Relaxed structures from a DFT study of these cases:
- a Zn vacancy with added 2 H near the interface of amorphous Al2O3 on amorphous InGaZn4O7
- a Zn vacancy near the interface of amorphous Al2O3 on amorphous InGaZn4O7

They can include metastable forms and reference structures, such as a clean host or a free molecule. Learned potentials proposed many of the starting structures, and made any amorphous part.

A periodic cell (Al52Ga11H2In11O155Zn43, charge +1, net moment 1 μB), relaxed in r2SCAN:
274
Lattice="11 0 0 0 11 0 0 0 25.5228" pbc="T T T"
Zn 3.576 4.391 0.04
O 2.179 0.314 0.061
Al 3.615 1.35 0.081
Zn 0.547 1.315 0.201
O 5.52 3.874 0.173
O 8.563 7.756 0.186
Al 10.682 4.571 0.357
Zn 2.264 6.96 0.383
Zn 10.525 7.902 0.41
Zn 5.096 8.635 0.399
Ga 6.645 0.501 0.514
O 6.999 9.729 0.608
In 7.561 5.811 0.655
O 3.219 8.836 0.809
Zn 8.636 2.29 1.435
O 3.015 5.592 1.448
O 6.032 7.191 1.456
O 3.98 1.851 1.741
O 10.437 1.535 1.855
O 6.892 1.351 2.136
O 7.767 3.974 2.069
O 0.9 7.588 2.078
In 7.771 8.447 2.132
O 10.864 4.457 2.152
In 5.712 3.17 2.278
Zn 4.489 6.485 2.394
Zn 1.374 5.686 2.577
O 8.732 6.6 2.587
Zn 2.392 8.857 2.653
Zn 10.766 10.874 2.807
O 9.575 9.347 2.975
Ga 3.093 0.917 3.09
O 1.715 10.645 3.089
Zn 0.366 2.757 3.162
O 4.892 4.837 3.348
Zn 10.506 7.64 3.495
In 8.963 4.8 3.632
O 3.842 7.873 3.649
O 7.002 9.562 3.704
Zn 6.373 0.568 3.847
O 2.183 2.397 3.832
O 4.457 10.931 3.841
O 5.497 2.44 4.427
O 1.972 5.447 4.444
Zn 5.298 8.925 4.468
Ga 8.722 9.977 4.632
O 10.218 3.337 4.707
In 3.434 3.83 4.687
O 10.347 0.131 4.81
Zn 5.765 5.731 4.846
O 0.987 8.333 4.812
O 9.973 6.286 5.054
Zn 2.662 7.26 5.104
Zn 1.119 10.295 5.2
O 7.586 4.978 5.277
O 7.739 0.404 5.394
O 6.39 7.354 5.599
Zn 4.434 0.544 5.705
In 0.397 4.803 5.741
Zn 9.487 1.574 5.868
Ga 8.168 6.832 5.933
O 8.968 8.617 5.86
O 4.687 4.628 6.111
O 2.565 0.245 6.164
In 6.493 3.21 6.161
O 5.13 9.726 6.25
O 1.899 3.595 6.621
In 10.829 7.922 6.559
O 3.35 7.685 6.865
Zn 1.636 1.664 6.967
Zn 6.756 10.685 6.956
O 5.548 1.386 7.111
O 8.258 2.455 7.124
Zn 5.468 8.111 7.299
O 0.619 6.149 7.42
O 0.885 9.49 7.36
Zn 2.961 9.594 7.354
O 10.789 1.536 7.492
O 8.691 6.789 7.76
Zn 4.698 5.06 7.996
O 6.263 3.949 8.214
Zn 2.361 6.82 8.257
Zn 0.097 10.859 8.428
Zn 9.755 2.843 8.515
Ga 2.025 3.844 8.483
O 6.893 9.438 8.456
Zn 4.301 1.125 8.593
O 5.665 6.676 8.582
Zn 6.999 2.22 8.738
Zn 7.336 5.533 8.735
O 2.672 2.143 8.819
Zn 10.258 5.697 8.934
O 3.992 10.223 8.91
O 3.134 5.14 9.131
O 8.809 4.421 9.289
In 8.566 8.398 9.284
O 0.429 3.978 9.361
O 9.595 10.211 9.586
O 2.339 7.711 9.912
O 1.342 0.02 9.988
O 5.74 1.302 9.983
O 8.582 1.973 10.028
O 10.4 7.302 10.004
Zn 5.817 10.132 10.062
Zn 5.48 7.189 10.42
O 7.53 6.999 10.5
In 2.935 9.581 10.652
Ga 8.621 0.336 10.842
In 2.197 1.712 10.913
Ga 0.922 7.342 11.021
Zn 10.98 10.16 11.041
Ga 8.388 3.591 11.054
Zn 3.399 5.107 11.229
O 6.587 3.873 11.327
Zn 0.409 4.333 11.331
H 8.086 6.804 11.273
O 4.832 8.806 11.256
O 7.34 10.17 11.309
Ga 5.404 2.443 11.39
O 3.704 3.178 11.445
O 9.607 4.752 11.742
O 3.415 0.274 11.845
O 1.575 5.822 11.988
O 4.88 6.11 11.968
O 1.127 8.932 11.957
O 9.927 0.349 12.15
O 0.758 2.607 12.139
O 8.395 2.462 12.832
Zn 6.421 5.252 12.773
Zn 4.707 7.816 13.017
O 5.601 1.571 13.106
Ga 10.177 1.988 13.122
O 9.427 8.585 13.086
Zn 7.742 9.476 13.065
Al 4.084 0.517 13.433
H 10.252 7.413 13.549
Zn 0.006 9.448 13.531
Zn 9.48 5.169 13.611
O 7.885 6.141 13.666
O 2.894 7.57 13.796
Al 1.868 6.103 13.88
O 10.915 6.763 14.029
Ga 7.068 2.36 14.108
Zn 1.563 2.679 14.11
Zn 4.272 3.272 14.132
O 2.684 4.467 14.124
O 6.318 8.309 14.119
O 3.181 1.666 14.317
O 10.45 3.706 14.313
O 6.141 4.021 14.328
O 4.21 9.961 14.343
O 0.17 1.214 14.416
O 7.194 10.641 14.596
Al 2.829 8.903 14.941
O 1.288 9.777 14.9
Al 7.546 7.27 14.976
Al 5.777 9.762 15.258
Al 0.341 0.086 15.683
O 1.497 5.992 15.694
O 7.775 1.889 15.767
Al 10.887 6.816 15.896
O 9.054 7.766 15.887
Al 8.096 0.182 15.986
Al 10.693 3.824 16.046
Al 2.776 4.598 16.048
O 4.238 5.749 15.968
O 9.693 10.421 15.974
Al 5.817 4.779 16.061
O 1.435 3.292 16.189
O 4.581 3.292 16.184
O 6.732 6.389 16.244
O 5.305 0.169 16.549
O 9.986 5.422 16.515
O 3.139 8.341 16.575
O 6.375 8.913 16.706
O 7.332 4.167 16.991
O 0.293 8.202 17.026
Al 9.692 8.976 17.003
Al 4.823 1.807 17.1
O 0.792 0.654 17.187
O 9.816 2.912 17.216
Al 1.611 2.095 17.52
Al 7.936 2.551 17.517
Al 8.504 5.358 17.545
Al 3.569 6.538 17.46
O 7.714 0.012 17.733
O 2.917 4.831 17.843
Al 6.42 7.463 17.806
Al 1.87 8.617 17.822
O 3.257 1.553 17.912
Al 6.054 10.254 17.983
O 6.152 2.324 18.214
O 5.054 6.503 18.45
O 7.785 6.618 18.571
O 2.445 7.221 18.659
O 9.449 9.436 18.692
O 2.176 10.033 18.792
O 1.083 3.025 18.906
O 8.778 1.916 19.078
Al 10.185 3.093 19.081
O 9.16 4.589 19.093
O 5.929 8.813 19.073
Al 8.919 0.158 19.249
Al 3.286 0.339 19.208
O 5.047 0.129 19.316
Al 2.478 4.253 19.438
Al 5.728 3.116 19.715
O 3.921 3.177 20.05
O 6.464 4.698 20.08
O 1.127 5.328 20.102
Al 5.202 5.934 20.122
O 0.709 8.415 20.137
Al 9.979 8.511 20.084
Al 8.186 5.628 20.165
O 10.648 0.256 20.267
Al 2.016 6.988 20.364
Al 1.157 10.152 20.403
O 9.324 6.999 20.49
O 3.562 5.617 20.644
Al 5.017 8.661 20.59
O 7.724 10.827 20.563
O 2.424 0.428 20.761
Al 6.064 0.365 20.849
O 10.531 3.029 20.93
O 3.287 8.367 21.003
O 5.844 2.082 21.138
O 5.847 7.181 21.211
Al 0.579 4.346 21.428
Al 10.726 1.433 21.67
O 9.501 9.197 21.663
O 5.286 10.005 21.674
Al 4.18 2.669 21.821
O 8.374 5.543 22.045
O 2.21 3.741 22.055
O 1.829 6.657 22.168
Al 9.02 7.292 22.216
Al 8.379 10.497 22.236
O 0.945 10.065 22.349
O 9.219 1.136 22.53
Al 3.283 5.354 22.523
Al 2.338 0.319 22.564
O 3.93 1.169 22.758
O 4.704 4.1 22.81
Al 2.96 8.091 22.777
O 1.052 1.612 22.941
O 6.824 0.337 23.022
O 10.8 4.796 22.975
O 7.627 7.931 23.035
Al 5.963 7.231 23.107
O 4.2 6.847 23.181
Al 8.964 4.566 23.348
O 10.432 7.499 23.299
O 7.548 3.379 23.408
Al 10.606 9.325 23.375
Al 5.059 10.592 23.398
O 3.243 9.867 23.514
Al 7.894 1.663 23.57
Al 0.816 6.355 23.675
Al 1.639 3.255 23.79
O 8.951 9.958 23.909
Al 6.031 4.213 23.997
O 2.277 5.086 24.1
O 5.75 8.882 24.113
O 6.513 5.88 24.227
O 1.933 7.873 24.261
Al 7.695 8.896 24.571
O 3.009 2.729 24.79
Al 2.123 9.578 25.045
O 5.045 0.43 25.098
O 0.384 3.146 25.12
O 9.075 4.731 25.134
O 0.293 9.561 25.092
O 8.024 1.477 25.296
O 0.343 6.136 25.442

A periodic cell (Al52Ga11H2In11O155Zn43, charge +2), relaxed in r2SCAN:
274
Lattice="11 0 0 0 11 0 0 0 25.5228" pbc="T T T"
O 2.19 0.312 0.047
Zn 3.586 4.386 0.044
Al 3.627 1.347 0.065
Zn 0.56 1.325 0.171
O 5.532 3.888 0.173
O 8.572 7.758 0.188
Zn 2.308 6.921 0.312
Al 10.687 4.585 0.351
Zn 10.539 7.907 0.416
Zn 5.102 8.637 0.382
Ga 6.655 0.501 0.51
In 7.563 5.822 0.647
O 7.008 9.729 0.599
O 3.22 8.816 0.791
Zn 8.639 2.301 1.415
O 3.015 5.595 1.45
O 6.033 7.2 1.455
O 3.99 1.848 1.73
O 10.442 1.546 1.832
O 6.901 1.346 2.135
O 7.778 3.985 2.061
O 0.876 7.601 2.106
In 7.765 8.457 2.127
O 10.861 4.472 2.15
In 5.733 3.178 2.26
Zn 4.488 6.496 2.389
Zn 1.368 5.709 2.565
O 8.723 6.619 2.612
Zn 2.388 8.85 2.615
Zn 10.728 10.883 2.764
O 9.561 9.356 2.991
Ga 3.087 0.928 3.064
O 1.7 10.651 3.054
Zn 0.349 2.767 3.153
O 4.894 4.845 3.336
Zn 10.484 7.639 3.505
In 8.959 4.806 3.633
O 3.832 7.883 3.649
O 6.984 9.579 3.702
O 2.171 2.393 3.824
Zn 6.343 0.585 3.856
O 4.421 10.952 3.881
O 5.533 2.454 4.382
O 1.967 5.457 4.448
Zn 5.304 8.907 4.468
In 3.426 3.834 4.641
Ga 8.702 9.984 4.635
O 10.211 3.344 4.708
O 10.331 0.148 4.806
Zn 5.758 5.731 4.843
O 0.989 8.377 4.855
O 9.967 6.308 5.074
Zn 2.659 7.276 5.106
Zn 1.133 10.338 5.068
O 7.582 4.992 5.283
O 7.722 0.4 5.418
O 6.373 7.351 5.619
In 0.396 4.8 5.732
Zn 4.344 0.463 5.756
Zn 9.46 1.534 5.917
Ga 8.163 6.841 5.931
O 8.94 8.632 5.878
In 6.474 3.2 6.124
O 4.652 4.621 6.086
O 2.473 0.174 6.214
O 5.138 9.703 6.252
In 10.818 7.971 6.564
O 1.83 3.529 6.652
O 3.337 7.685 6.884
Zn 1.515 1.597 6.992
Zn 6.729 10.675 6.967
O 5.478 1.372 7.095
O 8.236 2.47 7.118
Zn 5.426 8.105 7.315
O 0.603 6.158 7.397
Zn 2.804 9.541 7.45
O 10.706 1.431 7.597
O 0.815 9.394 7.63
O 8.668 6.794 7.789
Zn 4.658 5.045 7.97
O 6.229 3.944 8.157
Zn 2.344 6.769 8.248
Zn 9.707 2.837 8.543
Ga 1.985 3.775 8.506
O 6.818 9.434 8.491
Zn 4.223 1.126 8.586
O 5.651 6.652 8.585
Zn 6.935 2.216 8.695
Zn 7.303 5.5 8.676
Zn 0.041 10.805 8.666
Zn 10.255 5.681 8.818
O 2.541 2.046 8.887
O 3.857 10.238 8.952
O 3.107 5.083 9.119
O 8.776 4.465 9.348
In 8.514 8.367 9.319
O 0.382 3.975 9.371
O 9.512 10.134 9.725
O 5.662 1.357 9.938
O 2.31 7.685 9.886
O 8.486 2.017 9.994
Zn 5.709 10.15 10.079
O 10.31 7.058 10.197
O 1.116 10.948 10.332
Zn 5.422 7.192 10.408
O 7.455 7.129 10.641
In 2.828 9.559 10.721
Ga 8.52 0.367 10.787
In 2.154 1.676 11
Ga 8.329 3.632 11.042
Ga 0.935 7.282 11.019
H 9.592 5.755 11.192
O 4.757 8.797 11.243
O 6.537 3.94 11.3
Zn 0.502 4.358 11.316
Zn 3.411 5.111 11.25
Ga 5.378 2.48 11.361
O 7.148 10.373 11.368
O 3.669 3.183 11.465
H 7.863 7.159 11.524
Zn 10.768 10.09 11.546
O 9.628 4.93 11.746
O 3.476 0.277 11.819
O 1.628 5.804 12.02
O 4.882 6.127 11.984
O 1.136 8.819 12.02
O 9.777 0.613 12.091
O 0.75 2.684 12.172
O 9.488 8.981 12.663
O 8.415 2.727 12.818
Zn 6.462 5.314 12.773
Zn 4.734 7.848 13.018
O 5.624 1.649 13.097
Zn 7.718 9.613 13.052
Ga 10.161 2.125 13.154
Al 4.128 0.537 13.411
O 7.944 6.28 13.592
Zn 9.633 5.447 13.718
Zn 10.99 8.626 13.75
O 2.97 7.567 13.85
Al 1.962 6.099 13.995
Ga 7.091 2.449 14.091
Zn 1.587 2.694 14.14
Zn 4.302 3.283 14.074
O 6.342 8.381 14.09
O 2.71 4.457 14.178
O 0.174 6.726 14.193
O 3.196 1.675 14.272
O 10.443 3.817 14.317
O 6.161 4.091 14.326
O 4.221 9.997 14.338
O 0.154 1.303 14.414
O 7.179 10.706 14.596
O 1.245 9.682 14.828
Al 2.849 8.942 14.947
Al 7.543 7.334 14.965
Al 5.779 9.812 15.269
Al 0.341 0.039 15.545
O 7.813 1.94 15.725
O 9.043 7.838 15.809
O 1.758 6.014 15.919
O 9.696 10.438 15.935
Al 8.122 0.227 15.963
O 4.306 5.725 15.995
Al 0.136 6.744 16.034
O 4.559 3.285 16.146
Al 10.708 3.801 16.051
Al 2.906 4.489 16.109
Al 5.874 4.807 16.055
O 1.453 3.284 16.206
O 6.737 6.426 16.209
O 5.308 0.193 16.551
O 10.079 5.438 16.561
O 3.165 8.409 16.587
O 6.391 8.945 16.696
O 7.384 4.197 16.967
O 0.312 8.218 17.049
Al 9.703 8.986 16.962
O 0.867 0.583 17.055
Al 4.816 1.818 17.099
O 9.832 2.899 17.221
Al 3.518 6.538 17.416
Al 1.598 2.045 17.51
Al 7.947 2.559 17.514
Al 8.562 5.371 17.556
O 7.727 0.081 17.709
Al 6.414 7.491 17.792
Al 1.896 8.666 17.836
O 3.26 1.565 17.919
O 3.022 4.769 17.898
Al 6.077 10.288 17.982
O 6.151 2.374 18.184
O 5.024 6.565 18.432
O 7.786 6.627 18.539
O 2.408 7.214 18.627
O 9.452 9.46 18.657
O 2.198 10.071 18.814
O 1.084 2.983 18.903
O 8.777 1.941 19.091
Al 10.195 3.1 19.1
O 9.177 4.604 19.1
O 5.958 8.847 19.067
Al 8.933 0.178 19.239
Al 3.314 0.375 19.239
O 5.078 0.17 19.32
Al 2.503 4.215 19.479
Al 5.741 3.12 19.715
O 3.935 3.132 20.083
O 6.457 4.716 20.05
O 1.131 5.312 20.077
Al 5.191 5.952 20.086
O 0.713 8.433 20.124
Al 9.981 8.534 20.057
Al 8.177 5.644 20.157
O 10.663 0.274 20.257
Al 2.01 6.982 20.339
Al 1.169 10.165 20.415
O 9.313 7.023 20.462
O 3.565 5.597 20.632
Al 5.029 8.666 20.57
O 7.746 10.83 20.552
O 2.437 0.444 20.782
Al 6.094 0.369 20.866
O 10.539 3.042 20.941
O 3.295 8.36 20.975
O 5.895 2.094 21.144
O 5.852 7.182 21.189
Al 0.574 4.372 21.431
O 9.515 9.207 21.649
Al 10.741 1.443 21.674
O 5.29 10.005 21.663
Al 4.241 2.653 21.839
O 8.379 5.559 22.028
O 2.195 3.769 22.057
O 1.828 6.655 22.147
Al 9.026 7.311 22.193
Al 8.397 10.502 22.228
O 0.951 10.077 22.352
O 9.233 1.141 22.527
Al 3.287 5.354 22.513
Al 2.351 0.329 22.576
O 3.957 1.166 22.77
O 4.711 4.099 22.816
Al 2.965 8.093 22.751
O 6.832 0.341 22.998
O 1.065 1.62 22.952
O 10.795 4.823 22.975
O 7.633 7.941 23.02
Al 5.97 7.236 23.086
O 4.205 6.852 23.162
Al 8.962 4.588 23.341
O 10.431 7.509 23.288
O 7.557 3.392 23.403
Al 10.613 9.33 23.373
Al 5.069 10.585 23.391
O 3.253 9.865 23.503
Al 7.9 1.673 23.555
Al 0.81 6.367 23.659
Al 1.65 3.268 23.786
O 8.96 9.962 23.902
Al 6.042 4.224 23.995
O 2.292 5.104 24.105
O 5.759 8.884 24.103
O 6.521 5.892 24.218
O 1.932 7.881 24.233
Al 7.706 8.895 24.561
O 3.017 2.733 24.786
Al 2.127 9.574 25.03
O 5.056 0.422 25.095
O 0.395 3.163 25.116
O 9.08 4.747 25.129
O 0.299 9.563 25.094
O 8.022 1.484 25.283
O 0.358 6.15 25.44

A periodic cell (Al52Ga11H2In11O155Zn43, charge +2), relaxed in r2SCAN:
274
Lattice="11 0 0 0 11 0 0 0 25.5228" pbc="T T T"
Zn 3.574 4.383 0.046
O 2.179 0.306 0.065
Al 3.616 1.343 0.08
Zn 0.549 1.317 0.184
O 5.519 3.879 0.178
O 8.564 7.757 0.193
Zn 2.287 6.93 0.339
Al 10.678 4.577 0.36
Zn 10.53 7.902 0.418
Zn 5.096 8.633 0.398
Ga 6.649 0.5 0.508
O 6.999 9.727 0.608
In 7.557 5.821 0.655
O 3.214 8.817 0.8
Zn 8.636 2.295 1.419
O 3.013 5.591 1.454
O 6.032 7.2 1.472
O 3.983 1.845 1.742
O 10.439 1.54 1.847
O 6.899 1.351 2.128
O 7.772 3.983 2.063
O 0.885 7.596 2.098
In 7.772 8.461 2.134
O 10.856 4.466 2.16
In 5.722 3.174 2.267
Zn 4.485 6.485 2.395
Zn 1.367 5.701 2.572
O 8.725 6.62 2.614
Zn 2.389 8.852 2.631
Zn 10.763 10.88 2.786
O 9.575 9.36 2.987
Ga 3.088 0.922 3.083
O 1.712 10.642 3.091
Zn 0.354 2.759 3.163
O 4.881 4.832 3.349
Zn 10.495 7.642 3.507
In 8.965 4.801 3.627
O 3.841 7.882 3.651
O 7.005 9.6 3.708
Zn 6.368 0.586 3.846
O 2.175 2.394 3.835
O 4.444 10.943 3.866
O 5.553 2.436 4.396
O 1.967 5.463 4.451
Zn 5.309 8.919 4.452
Ga 8.73 9.991 4.633
O 10.211 3.335 4.72
In 3.412 3.84 4.673
O 10.352 0.149 4.813
Zn 5.761 5.724 4.842
O 0.982 8.351 4.845
O 9.97 6.294 5.061
Zn 2.658 7.283 5.103
Zn 1.127 10.309 5.164
O 7.582 4.981 5.272
O 7.761 0.427 5.413
O 6.379 7.352 5.595
Zn 4.404 0.508 5.729
In 0.393 4.805 5.739
Zn 9.487 1.557 5.905
Ga 8.168 6.837 5.915
O 8.958 8.63 5.862
In 6.498 3.204 6.139
O 4.682 4.601 6.101
O 2.538 0.217 6.196
O 5.178 9.73 6.237
O 1.874 3.568 6.626
In 10.817 7.935 6.578
O 3.363 7.723 6.869
Zn 1.59 1.637 6.983
Zn 6.769 10.704 6.963
O 5.522 1.391 7.09
O 8.257 2.459 7.143
Zn 5.452 8.13 7.292
O 0.635 6.154 7.408
Zn 2.868 9.589 7.425
O 10.757 1.487 7.541
O 0.847 9.477 7.455
O 8.694 6.793 7.742
Zn 4.69 5.046 7.978
O 6.284 3.978 8.187
Zn 2.377 6.8 8.238
Ga 2.014 3.827 8.486
O 6.873 9.425 8.451
Zn 4.283 1.156 8.588
Zn 9.771 2.845 8.556
O 5.641 6.678 8.552
Zn 0.082 10.835 8.565
Zn 7.338 5.556 8.722
O 2.624 2.115 8.843
Zn 7.014 2.267 8.752
Zn 10.267 5.69 8.901
O 3.959 10.246 8.93
O 3.135 5.122 9.116
O 8.804 4.445 9.302
In 8.591 8.401 9.267
O 0.413 3.983 9.355
O 9.576 10.195 9.689
O 5.721 1.38 9.947
O 2.363 7.713 9.884
O 8.577 2.016 10.043
O 10.399 7.279 9.979
Zn 5.752 10.14 10.026
O 1.278 0 10.139
O 7.521 6.984 10.435
Zn 5.447 7.174 10.396
In 2.893 9.577 10.689
Ga 8.578 0.364 10.829
In 2.201 1.716 10.952
Ga 0.938 7.305 10.969
Ga 8.394 3.632 11.093
H 8.123 6.651 11.12
O 4.815 8.787 11.241
O 6.587 3.93 11.319
Zn 0.406 4.354 11.336
Zn 3.394 5.123 11.253
Zn 10.939 10.211 11.332
O 7.2 10.314 11.294
Ga 5.413 2.49 11.382
O 3.702 3.199 11.463
O 9.605 4.844 11.74
O 3.472 0.278 11.819
O 1.603 5.814 11.974
O 4.907 6.116 11.967
O 1.086 8.843 11.978
O 0.725 2.619 12.124
O 9.779 0.409 12.215
Zn 6.488 5.308 12.782
O 8.39 2.583 12.851
H 8.956 7.743 12.874
O 9.235 8.677 12.855
Zn 4.71 7.813 13.018
Zn 7.534 9.636 13.041
O 5.606 1.63 13.109
Ga 10.149 2.034 13.131
Al 4.098 0.545 13.42
Zn 9.641 5.365 13.611
O 7.965 6.282 13.614
Zn 0.011 8.668 13.653
O 2.936 7.566 13.828
Al 1.908 6.106 13.971
Ga 7.071 2.42 14.12
Zn 1.546 2.715 14.112
Zn 4.28 3.295 14.077
O 0.126 6.744 14.138
O 6.287 8.351 14.128
O 2.684 4.469 14.154
O 3.162 1.696 14.258
O 10.477 3.789 14.305
O 6.152 4.082 14.328
O 4.185 10.003 14.348
O 0.144 1.305 14.443
O 7.123 10.694 14.62
O 1.217 9.683 14.809
Al 2.818 8.93 14.935
Al 7.527 7.322 14.994
Al 5.725 9.794 15.303
Al 0.315 0.025 15.554
O 7.776 1.913 15.763
O 1.685 6.009 15.878
O 9.029 7.795 15.866
O 9.666 10.419 15.937
Al 8.087 0.201 15.983
Al 10.7 3.802 16.046
O 4.274 5.722 15.996
Al 0.054 6.762 15.981
Al 2.852 4.513 16.093
Al 5.843 4.788 16.062
O 1.442 3.279 16.207
O 4.554 3.279 16.151
O 6.704 6.41 16.222
O 10.05 5.425 16.549
O 5.276 0.173 16.579
O 3.146 8.398 16.576
O 6.375 8.929 16.715
O 7.363 4.189 16.978
O 0.299 8.215 17.037
Al 9.689 8.977 16.981
O 0.844 0.573 17.065
Al 4.803 1.814 17.108
O 9.822 2.899 17.22
Al 3.517 6.532 17.432
Al 1.586 2.04 17.505
Al 7.935 2.556 17.521
Al 8.55 5.361 17.559
O 7.707 0.047 17.73
Al 6.402 7.475 17.808
Al 1.877 8.652 17.827
O 3.244 1.557 17.924
O 2.984 4.779 17.889
Al 6.057 10.272 18.005
O 6.139 2.361 18.198
O 5.017 6.541 18.444
O 7.774 6.614 18.549
O 2.407 7.216 18.636
O 9.445 9.45 18.673
O 2.175 10.06 18.808
O 1.073 2.975 18.902
O 8.77 1.927 19.087
Al 10.187 3.091 19.098
O 9.165 4.592 19.104
O 5.937 8.828 19.082
Al 8.916 0.165 19.249
Al 3.297 0.362 19.239
O 5.058 0.155 19.338
Al 2.484 4.209 19.471
Al 5.727 3.113 19.724
O 3.921 3.137 20.08
O 6.449 4.706 20.065
O 1.122 5.305 20.085
Al 5.183 5.941 20.103
O 0.702 8.42 20.134
Al 9.971 8.52 20.069
Al 8.168 5.631 20.165
O 10.649 0.263 20.265
Al 2.002 6.976 20.348
Al 1.153 10.155 20.419
O 9.301 7.011 20.472
O 3.553 5.597 20.642
Al 5.014 8.658 20.588
O 7.728 10.824 20.563
O 2.422 0.431 20.783
Al 6.076 0.365 20.883
O 10.531 3.033 20.941
O 3.28 8.357 20.988
O 5.872 2.09 21.153
O 5.84 7.174 21.204
Al 0.568 4.359 21.437
Al 10.729 1.435 21.677
O 9.502 9.197 21.658
O 5.277 9.996 21.679
Al 4.212 2.655 21.843
O 8.369 5.549 22.038
O 2.191 3.753 22.062
O 1.816 6.648 22.156
Al 9.013 7.301 22.204
Al 8.384 10.495 22.235
O 0.94 10.067 22.357
O 9.219 1.136 22.529
Al 3.276 5.35 22.522
Al 2.337 0.32 22.579
O 3.939 1.161 22.771
O 4.699 4.097 22.821
Al 2.95 8.088 22.763
O 6.819 0.338 23.005
O 1.051 1.611 22.956
O 10.788 4.809 22.981
O 7.621 7.933 23.03
Al 5.957 7.231 23.101
O 4.192 6.849 23.174
Al 8.955 4.578 23.349
O 10.421 7.5 23.296
O 7.545 3.387 23.409
Al 10.601 9.323 23.379
Al 5.054 10.58 23.403
O 3.239 9.861 23.513
Al 7.889 1.669 23.558
Al 0.802 6.358 23.67
Al 1.637 3.259 23.793
O 8.947 9.957 23.908
Al 6.03 4.218 24.002
O 2.278 5.093 24.109
O 5.748 8.879 24.116
O 6.507 5.887 24.231
O 1.92 7.873 24.246
Al 7.694 8.891 24.569
O 3.005 2.725 24.794
Al 2.117 9.571 25.041
O 5.045 0.421 25.101
O 0.382 3.154 25.125
O 9.071 4.74 25.136
O 0.289 9.559 25.098
O 8.021 1.477 25.285
O 0.346 6.142 25.448
